Relaxed structures: R-3m LiRhO2(0001) on I-42d CuGaS2(101)

8 cells of LiRhO2(0001) on 2 of CuGaS2(101), with [10-10] along [010]; the film is strained by +0.9% and −3.4% in the plane and +1.2% along its normal. The learned potential PET-MAD placed the film on the substrate, for up to three pairs of terminations. DFT then relaxed up to 6 Å on each side of the interface, with the rest of the substrate held and the rest of the film rigid, and the same atoms of each slab alone.

The interface (20 Cu, 20 Ga, 32 Li, 64 O, 32 Rh and 40 S atoms), relaxed in r2SCAN+rVV10:
208
Lattice="5.3055 0 0 0 11.7306 0 0 0 56" pbc="T T F"
S 3.98 5.031 6.803
S 1.327 10.896 6.803
S 1.266 2.735 7.791
S 3.919 8.601 7.791
Ga 2.272 0.771 7.929
Ga 4.925 6.636 7.929
Ga 2.645 4.394 8.483
Ga 5.298 10.259 8.483
S 4.054 0.371 9.212
S 1.401 6.236 9.212
Cu 0.099 2.175 9.672
Cu 2.752 8.04 9.672
S 3.967 3.873 10.313
S 1.314 9.738 10.313
Cu 5.272 5.646 10.894
Cu 2.62 11.511 10.894
S 1.327 1.569 11.506
S 3.98 7.435 11.506
Ga 2.653 3.332 12.095
Ga 0 9.197 12.095
S 1.324 5.098 12.687
S 3.977 10.964 12.687
Ga 0 0.999 13.278
Ga 2.653 6.865 13.278
S 3.979 2.767 13.872
S 1.326 8.632 13.872
Cu 0 4.532 14.461
Cu 2.653 10.397 14.461
S 1.329 0.433 15.053
S 3.982 6.298 15.053
Cu 2.653 2.199 15.644
Cu 0 8.065 15.644
S 1.326 3.964 16.234
S 3.979 9.83 16.234
Ga 2.653 5.732 16.827
Ga 0 11.597 16.827
S 3.977 1.633 17.419
S 1.324 7.498 17.419
Ga 0 3.399 18.01
Ga 2.653 9.264 18.01
S 3.979 5.166 18.604
S 1.326 11.032 18.604
Cu 2.653 1.066 19.193
Cu 0 6.931 19.193
S 1.329 2.832 19.785
S 3.982 8.698 19.785
Cu 2.653 4.599 20.376
Cu 0 10.464 20.376
S 3.979 0.499 20.965
S 1.326 6.364 20.965
Ga 0 2.266 21.559
Ga 2.653 8.131 21.559
S 3.977 4.032 22.151
S 1.324 9.898 22.151
Ga 0 5.798 22.742
Ga 2.653 11.664 22.742
S 1.326 1.701 23.336
S 3.979 7.566 23.336
Cu 2.653 3.466 23.925
Cu 0 9.331 23.925
S 1.311 5.209 24.538
S 4.005 11.113 24.495
Cu 0.009 1.152 25.133
Cu 2.655 6.957 25.096
S 1.362 8.761 25.634
S 3.958 2.906 25.692
Ga 2.663 10.542 26.246
Ga 0.011 4.606 26.35
S 3.998 6.415 26.849
S 1.374 0.587 26.875
Ga 0.088 8.16 27.442
Ga 2.712 2.369 27.543
S 4.09 9.998 27.987
S 1.247 4.041 28.224
Cu 2.293 6.07 28.209
Cu 5.053 0.288 28.316
Cu 2.637 8.677 28.792
S 3.821 1.768 29.363
S 0.996 7.496 29.39
Cu 0.075 3.151 30.156
Li 2.381 0.423 31.14
Li 2.553 3.299 31.117
Li 2.323 6.29 31.203
Li 2.245 9.202 31.275
O 0.627 3.329 31.989
O 3.219 4.808 32.023
O 0.62 0.405 32.144
O 3.192 1.862 32.147
O 0.618 6.264 32.146
O 3.184 7.74 32.104
O 3.175 10.671 32.1
O 0.601 9.213 32.195
Rh 4.153 0.402 33.195
Rh 1.488 1.871 33.223
Rh 4.165 3.339 33.166
Rh 1.506 4.798 33.182
Rh 4.162 6.265 33.17
Rh 1.476 7.73 33.244
Rh 4.143 9.203 33.203
Rh 1.477 10.677 33.253
O 2.422 0.444 34.332
O 5.032 1.886 34.289
O 2.472 3.345 34.293
O 5.074 4.798 34.261
O 2.425 6.223 34.303
O 5.02 7.721 34.311
O 2.417 9.199 34.347
O 5.027 10.668 34.322
Li 0.591 0.397 35.584
Li 3.242 1.87 35.566
Li 0.561 3.338 35.582
Li 3.219 4.805 35.565
Li 0.586 6.269 35.575
Li 3.256 7.744 35.559
Li 0.609 9.205 35.577
Li 3.256 10.658 35.564
O 4.08 0.404 36.816
O 1.427 1.87 36.816
O 4.08 3.336 36.816
O 1.427 4.803 36.816
O 4.08 6.269 36.816
O 1.427 7.735 36.816
O 4.08 9.201 36.816
O 1.427 10.668 36.816
Rh 2.338 0.404 37.921
Rh 4.991 1.87 37.921
Rh 2.338 3.336 37.921
Rh 4.991 4.803 37.921
Rh 2.338 6.269 37.921
Rh 4.991 7.735 37.921
Rh 2.338 9.201 37.921
Rh 4.991 10.668 37.921
O 0.598 0.403 39.026
O 3.25 1.87 39.026
O 0.598 3.336 39.026
O 3.25 4.802 39.026
O 0.598 6.269 39.026
O 3.25 7.735 39.026
O 0.598 9.201 39.026
O 3.25 10.668 39.026
Li 4.107 0.403 40.279
Li 1.454 1.87 40.279
Li 4.107 3.336 40.279
Li 1.454 4.802 40.279
Li 4.107 6.269 40.279
Li 1.454 7.735 40.279
Li 4.107 9.201 40.279
Li 1.454 10.668 40.279
O 2.311 0.404 41.531
O 4.964 1.87 41.531
O 2.311 3.336 41.531
O 4.964 4.803 41.531
O 2.311 6.269 41.531
O 4.964 7.735 41.531
O 2.311 9.201 41.531
O 4.964 10.668 41.531
Rh 0.57 0.404 42.636
Rh 3.223 1.87 42.636
Rh 0.57 3.336 42.636
Rh 3.223 4.803 42.636
Rh 0.57 6.269 42.636
Rh 3.223 7.735 42.636
Rh 0.57 9.201 42.636
Rh 3.223 10.668 42.636
O 4.135 0.403 43.741
O 1.482 1.87 43.741
O 4.135 3.336 43.741
O 1.482 4.802 43.741
O 4.135 6.269 43.741
O 1.482 7.735 43.741
O 4.135 9.201 43.741
O 1.482 10.668 43.741
Li 2.326 0.403 44.983
Li 4.979 1.873 44.968
Li 2.326 3.335 44.983
Li 4.979 4.806 44.968
Li 2.326 6.268 44.983
Li 4.979 7.738 44.968
Li 2.326 9.201 44.983
Li 4.979 10.671 44.968
O 0.541 0.403 46.236
O 3.122 1.87 46.201
O 0.541 3.335 46.236
O 3.122 4.803 46.201
O 0.541 6.268 46.236
O 3.122 7.736 46.201
O 0.541 9.201 46.236
O 3.122 10.668 46.201
Rh 4.079 0.404 47.286
Rh 4.079 3.337 47.286
Rh 4.079 6.269 47.286
Rh 4.079 9.202 47.286
Rh 1.411 1.87 47.36
Rh 1.411 4.803 47.36
Rh 1.411 7.735 47.36
Rh 1.411 10.668 47.36
O 4.945 1.87 48.396
O 4.945 4.803 48.396
O 4.945 7.735 48.396
O 4.945 10.668 48.396
O 2.376 0.402 48.467
O 2.376 3.335 48.467
O 2.376 6.268 48.467
O 2.376 9.2 48.467
Li 3.271 1.87 49.251
Li 3.271 4.803 49.251
Li 3.271 7.736 49.251
Li 3.271 10.668 49.251

The strained slab of R-3m LiRhO2(0001) alone (32 Li, 64 O and 32 Rh atoms), relaxed in r2SCAN+rVV10:
128
Lattice="5.3055 0 0 0 11.7306 0 0 0 32" pbc="T T F"
Li 2.275 0.404 6.999
Li 2.275 3.337 6.999
Li 2.275 6.27 6.999
Li 2.275 9.202 6.999
O 3.156 1.87 7.795
O 3.156 4.803 7.795
O 3.156 7.736 7.795
O 3.156 10.668 7.795
O 0.587 0.404 7.865
O 0.587 3.337 7.865
O 0.587 6.269 7.865
O 0.587 9.202 7.865
Rh 4.126 0.404 8.907
Rh 4.126 3.337 8.907
Rh 4.126 6.269 8.907
Rh 4.126 9.202 8.907
Rh 1.453 1.87 8.959
Rh 1.453 4.803 8.959
Rh 1.453 7.736 8.959
Rh 1.453 10.668 8.959
O 5.003 1.87 10.023
O 5.003 4.803 10.023
O 5.003 7.736 10.023
O 5.003 10.668 10.023
O 2.409 0.404 10.053
O 2.409 3.337 10.053
O 2.409 6.269 10.053
O 2.409 9.202 10.053
Li 0.566 0.404 11.298
Li 3.214 1.871 11.278
Li 0.566 3.337 11.298
Li 3.214 4.803 11.278
Li 0.566 6.27 11.298
Li 3.214 7.736 11.278
Li 0.566 9.202 11.298
Li 3.214 10.669 11.278
O 4.057 0.403 12.538
O 1.404 1.869 12.538
O 4.057 3.336 12.538
O 1.404 4.802 12.538
O 4.057 6.269 12.538
O 1.404 7.735 12.538
O 4.057 9.201 12.538
O 1.404 10.668 12.538
Rh 2.315 0.403 13.643
Rh 4.968 1.869 13.643
Rh 2.315 3.336 13.643
Rh 4.968 4.802 13.643
Rh 2.315 6.269 13.643
Rh 4.968 7.735 13.643
Rh 2.315 9.201 13.643
Rh 4.968 10.668 13.643
O 0.575 0.403 14.748
O 3.227 1.869 14.748
O 0.575 3.336 14.748
O 3.227 4.802 14.748
O 0.575 6.268 14.748
O 3.227 7.735 14.748
O 0.575 9.201 14.748
O 3.227 10.667 14.748
Li 4.084 0.403 16.001
Li 1.431 1.869 16.001
Li 4.084 3.336 16.001
Li 1.431 4.802 16.001
Li 4.084 6.268 16.001
Li 1.431 7.735 16.001
Li 4.084 9.201 16.001
Li 1.431 10.667 16.001
O 2.288 0.403 17.252
O 4.941 1.869 17.252
O 2.288 3.336 17.252
O 4.941 4.802 17.252
O 2.288 6.269 17.252
O 4.941 7.735 17.252
O 2.288 9.201 17.252
O 4.941 10.668 17.252
Rh 0.547 0.403 18.357
Rh 3.2 1.869 18.357
Rh 0.547 3.336 18.357
Rh 3.2 4.802 18.357
Rh 0.547 6.269 18.357
Rh 3.2 7.735 18.357
Rh 0.547 9.201 18.357
Rh 3.2 10.668 18.357
O 4.112 0.403 19.462
O 1.459 1.869 19.462
O 4.112 3.336 19.462
O 1.459 4.802 19.462
O 4.112 6.268 19.462
O 1.459 7.735 19.462
O 4.112 9.201 19.462
O 1.459 10.667 19.462
Li 2.303 0.402 20.704
Li 4.956 1.873 20.689
Li 2.303 3.335 20.704
Li 4.956 4.805 20.689
Li 2.303 6.268 20.704
Li 4.956 7.738 20.689
Li 2.303 9.2 20.704
Li 4.956 10.671 20.689
O 3.1 1.87 21.922
O 3.1 4.803 21.922
O 3.1 7.735 21.922
O 3.1 10.668 21.922
O 0.519 0.402 21.957
O 0.519 3.335 21.957
O 0.519 6.268 21.957
O 0.519 9.2 21.957
Rh 4.056 0.404 23.007
Rh 4.056 3.337 23.007
Rh 4.056 6.269 23.007
Rh 4.056 9.202 23.007
Rh 1.388 1.87 23.081
Rh 1.388 4.802 23.081
Rh 1.388 7.735 23.081
Rh 1.388 10.668 23.081
O 4.922 1.87 24.118
O 4.922 4.802 24.118
O 4.922 7.735 24.118
O 4.922 10.668 24.118
O 2.353 0.402 24.188
O 2.353 3.335 24.188
O 2.353 6.267 24.188
O 2.353 9.2 24.188
Li 3.248 1.87 24.972
Li 3.248 4.803 24.972
Li 3.248 7.735 24.972
Li 3.248 10.668 24.972

The interface (20 Cu, 20 Ga, 32 Li, 64 O, 32 Rh and 40 S atoms), relaxed in r2SCAN+rVV10:
208
Lattice="5.3055 0 0 0 11.7306 0 0 0 56" pbc="T T F"
S 3.659 1.563 6.711
S 1.006 7.428 6.711
Cu 5.232 0.267 7.265
Cu 2.58 6.132 7.265
Cu 5.001 2.854 7.917
Cu 2.348 8.719 7.917
S 4.074 4.95 8.217
S 1.421 10.816 8.217
Ga 2.738 0.956 8.668
Ga 0.085 6.821 8.668
S 1.361 2.685 9.373
S 4.013 8.55 9.373
Ga 2.645 4.486 9.963
Ga 5.298 10.351 9.963
S 3.971 0.38 10.547
S 1.318 6.245 10.547
Cu 0.001 2.138 11.124
Cu 2.654 8.004 11.124
S 3.982 3.899 11.724
S 1.329 9.764 11.724
Cu 0 5.665 12.315
Cu 2.653 11.53 12.315
S 1.326 1.565 12.905
S 3.979 7.43 12.905
Ga 2.653 3.332 13.498
Ga 0 9.197 13.498
S 1.324 5.098 14.09
S 3.977 10.964 14.09
Ga 0 0.999 14.681
Ga 2.653 6.865 14.681
S 3.979 2.767 15.275
S 1.326 8.632 15.275
Cu 0 4.532 15.864
Cu 2.653 10.397 15.864
S 1.329 0.433 16.456
S 3.982 6.298 16.456
Cu 2.653 2.199 17.047
Cu 0 8.065 17.047
S 1.326 3.964 17.637
S 3.979 9.83 17.637
Ga 2.653 5.732 18.23
Ga 0 11.597 18.23
S 3.977 1.633 18.822
S 1.324 7.498 18.822
Ga 0 3.399 19.413
Ga 2.653 9.264 19.413
S 3.979 5.166 20.007
S 1.326 11.032 20.007
Cu 2.653 1.066 20.596
Cu 0 6.931 20.596
S 1.329 2.832 21.188
S 3.982 8.698 21.188
Cu 2.653 4.599 21.779
Cu 0 10.464 21.779
S 3.979 0.499 22.368
S 1.326 6.364 22.368
Ga 0 2.266 22.962
Ga 2.653 8.131 22.962
S 3.977 4.032 23.554
S 1.324 9.898 23.554
Ga 0.004 5.802 24.136
Ga 2.69 11.638 24.147
S 1.355 1.668 24.71
S 3.992 7.576 24.735
Cu 2.628 3.456 25.408
Cu 0.001 9.356 25.354
S 1.31 5.274 25.915
S 4.015 11.153 25.95
Cu 2.726 6.955 26.541
Cu 0.227 1.131 26.651
S 4.144 2.882 27.031
S 1.42 8.767 27.04
Ga 5.253 4.767 27.734
Ga 2.694 10.603 27.753
Ga 2.067 2.544 27.898
S 3.895 6.423 28.436
Ga 4.987 8.346 28.369
S 1.347 0.476 28.574
S 1.419 4.171 29.293
S 4 9.95 29.46
Li 2.16 0.178 31.231
Li 2.271 5.949 31.169
Li 2.32 8.973 31.216
Li 2.178 3.077 31.316
O 3.106 7.47 32.108
O 0.51 0.149 32.25
O 3.076 1.614 32.181
O 3.103 4.538 32.181
O 0.545 6.016 32.194
O 0.55 8.95 32.171
O 3.074 10.444 32.188
O 0.512 3.073 32.283
Rh 4.074 6.019 33.226
Rh 4.071 8.947 33.215
Rh 4.048 0.151 33.272
Rh 1.38 1.608 33.336
Rh 4.052 3.081 33.279
Rh 1.394 4.559 33.307
Rh 1.411 7.484 33.262
Rh 1.386 10.408 33.306
O 4.962 7.491 34.336
O 2.332 0.131 34.424
O 4.929 1.612 34.404
O 2.325 3.09 34.419
O 4.939 4.565 34.375
O 2.363 6.035 34.382
O 2.371 8.938 34.377
O 4.926 10.395 34.37
Li 0.511 0.149 35.647
Li 3.164 1.615 35.631
Li 0.52 3.085 35.644
Li 3.168 4.558 35.619
Li 0.512 6.022 35.631
Li 3.166 7.485 35.606
Li 0.503 8.945 35.63
Li 3.168 10.407 35.617
O 3.99 0.151 36.894
O 1.338 1.617 36.894
O 3.99 3.083 36.894
O 1.338 4.55 36.894
O 3.99 6.016 36.894
O 1.338 7.482 36.894
O 3.99 8.949 36.894
O 1.338 10.415 36.894
Rh 2.249 0.151 37.999
Rh 4.902 1.617 37.999
Rh 2.249 3.083 37.999
Rh 4.902 4.55 37.999
Rh 2.249 6.016 37.999
Rh 4.902 7.482 37.999
Rh 2.249 8.949 37.999
Rh 4.902 10.415 37.999
O 0.508 0.151 39.104
O 3.161 1.617 39.104
O 0.508 3.083 39.104
O 3.161 4.55 39.104
O 0.508 6.016 39.104
O 3.161 7.482 39.104
O 0.508 8.949 39.104
O 3.161 10.415 39.104
Li 4.018 0.151 40.357
Li 1.365 1.617 40.357
Li 4.018 3.083 40.357
Li 1.365 4.55 40.357
Li 4.018 6.016 40.357
Li 1.365 7.482 40.357
Li 4.018 8.949 40.357
Li 1.365 10.415 40.357
O 2.222 0.151 41.609
O 4.875 1.617 41.609
O 2.222 3.083 41.609
O 4.875 4.55 41.609
O 2.222 6.016 41.609
O 4.875 7.482 41.609
O 2.222 8.949 41.609
O 4.875 10.415 41.609
Rh 0.48 0.151 42.713
Rh 3.133 1.617 42.713
Rh 0.48 3.083 42.713
Rh 3.133 4.55 42.713
Rh 0.48 6.016 42.713
Rh 3.133 7.482 42.713
Rh 0.48 8.949 42.713
Rh 3.133 10.415 42.713
O 4.045 0.151 43.819
O 1.393 1.617 43.819
O 4.045 3.083 43.819
O 1.393 4.55 43.819
O 4.045 6.016 43.819
O 1.393 7.482 43.819
O 4.045 8.949 43.819
O 1.393 10.415 43.819
Li 4.89 1.62 45.046
Li 4.89 4.553 45.046
Li 4.89 7.486 45.046
Li 4.89 10.418 45.046
Li 2.237 0.15 45.061
Li 2.237 3.083 45.061
Li 2.237 6.015 45.061
Li 2.237 8.948 45.061
O 0.452 0.15 46.313
O 3.033 1.618 46.279
O 0.452 3.083 46.313
O 3.033 4.55 46.279
O 0.452 6.015 46.313
O 3.033 7.483 46.279
O 0.452 8.948 46.313
O 3.033 10.416 46.279
Rh 3.99 0.152 47.364
Rh 1.322 1.617 47.438
Rh 3.99 3.084 47.364
Rh 1.322 4.55 47.438
Rh 3.99 6.017 47.364
Rh 1.322 7.483 47.438
Rh 3.99 8.95 47.364
Rh 1.322 10.415 47.438
O 2.286 0.15 48.545
O 4.855 1.617 48.474
O 2.286 3.082 48.545
O 4.855 4.55 48.474
O 2.286 6.015 48.545
O 4.855 7.483 48.474
O 2.286 8.948 48.545
O 4.855 10.415 48.474
Li 3.182 1.618 49.329
Li 3.182 4.55 49.329
Li 3.182 7.483 49.329
Li 3.182 10.416 49.329
